Relaxed crystal structures

Ti6RuAs (Pm-3), relaxed in r2SCAN:
{"group": "Pm-3", "cell": {"a": 5.013}, "sites": [["Ru", "1a", 0, 0, 0], ["As", "1b", 0.5, 0.5, 0.5], ["Ti", "6f", 0.2423, 0, 0.5]]}

Ti3As (Pm-3n), relaxed in r2SCAN:
{"group": "Pm-3n", "cell": {"a": 5.03}, "sites": [["Ti", "6c", 0.25, 0, 0.5], ["As", "2a", 0, 0, 0]]}

Sr2RuIr3 (R-3m), relaxed in r2SCAN:
{"group": "R-3m", "cell": {"a": 5.549, "c": 12.92}, "sites": [["Sr", "6c", 0, 0, 0.3762], ["Ru", "3a", 0, 0, 0], ["Ir", "9d", 0.5, 0, 0.5]]}

Mo6RuAs (Pm-3), relaxed in r2SCAN:
{"group": "Pm-3", "cell": {"a": 4.948}, "sites": [["Ru", "1a", 0, 0, 0], ["As", "1b", 0.5, 0.5, 0.5], ["Mo", "6f", 0.253, 0, 0.5]]}

SrPt3As (P4mm), relaxed in PBE:
{"group": "P4mm", "cell": {"a": 4.205, "c": 5.611}, "sites": [["Sr", "1b", 0.5, 0.5, 0.15], ["Pt", "2c", 0.5, 0, 0.6631], ["Pt", "1a", 0, 0, -0.0027], ["As", "1a", 0, 0, 0.4229]]}

Sr2Rh3As (R-3m), relaxed in PBE:
{"group": "R-3m", "cell": {"a": 5.7, "c": 12.351}, "sites": [["Sr", "6c", 0, 0, 0.3728], ["As", "3a", 0, 0, 0], ["Rh", "9d", 0.5, 0, 0.5]]}

SrPd3As (P4mm), relaxed in r2SCAN:
{"group": "P4mm", "cell": {"a": 4.41, "c": 5.13}, "sites": [["Sr", "1b", 0.5, 0.5, 0.15], ["Pd", "2c", 0.5, 0, 0.6574], ["Pd", "1a", 0, 0, -0.0147], ["As", "1a", 0, 0, 0.4491]]}
